Relaxed surfaces of Zn3In2O6 (P1)

Miller indices refer to the conventional cell with roughly a = 5.9 Å, b = 6.8 Å, c = 14.5 Å, alpha = 83.1°, beta = 86.0°, gamma = 89.9°. A slab's termination, or an adsorbate's site, needn't be the most stable one. Unless it was free, the lattice is the bulk crystal's, which may come from another functional.

A (001) slab (8 In, 24 O and 12 Zn atoms), relaxed in r2SCAN with the first 12 atoms held:
44
Lattice="5.8151 0 0 0.0051 6.7281 0 0 0 26.6" pbc="T T F"
O 1.953 0.046 12.212
O 4.878 1.726 12.218
O 1.993 3.425 12.244
O 4.875 5.107 12.27
In 2.94 1.715 13.242
In 0.024 0.048 13.312
In 0.054 3.419 13.255
In 2.926 5.121 13.297
O 1.007 1.737 14.305
O 3.919 3.402 14.31
O 3.895 0.073 14.358
O 1.001 5.091 14.373
O 2.034 0.016 7.17
O 4.943 1.772 7.178
O 1.906 3.506 7.224
O 4.817 5.008 7.205
In 2.938 1.812 7.586
In 0.034 6.698 7.58
Zn 0.032 3.447 7.689
Zn 2.947 5.069 7.678
O 0.032 0.04 9.706
O 2.941 1.741 9.713
O 0.029 3.418 9.725
O 2.945 5.104 9.711
Zn 1.987 0.03 10.272
Zn 4.904 1.75 10.278
Zn 1.955 3.456 10.278
Zn 4.857 5.07 10.301
Zn 3.901 0.057 16.316
Zn 1.005 1.691 16.27
Zn 1.004 5.14 16.329
In 3.923 3.409 16.488
O 2.881 1.642 16.841
O 0.174 3.406 16.813
O 2.902 5.189 16.835
O 0.006 0.063 16.866
O 3.943 3.413 18.825
Zn 0.099 3.412 18.929
Zn 2.936 5.103 18.949
In 0.024 0.061 19.039
Zn 2.923 1.73 18.955
O 3.824 0.053 19.348
O 1.042 5.045 19.323
O 1.039 1.792 19.369
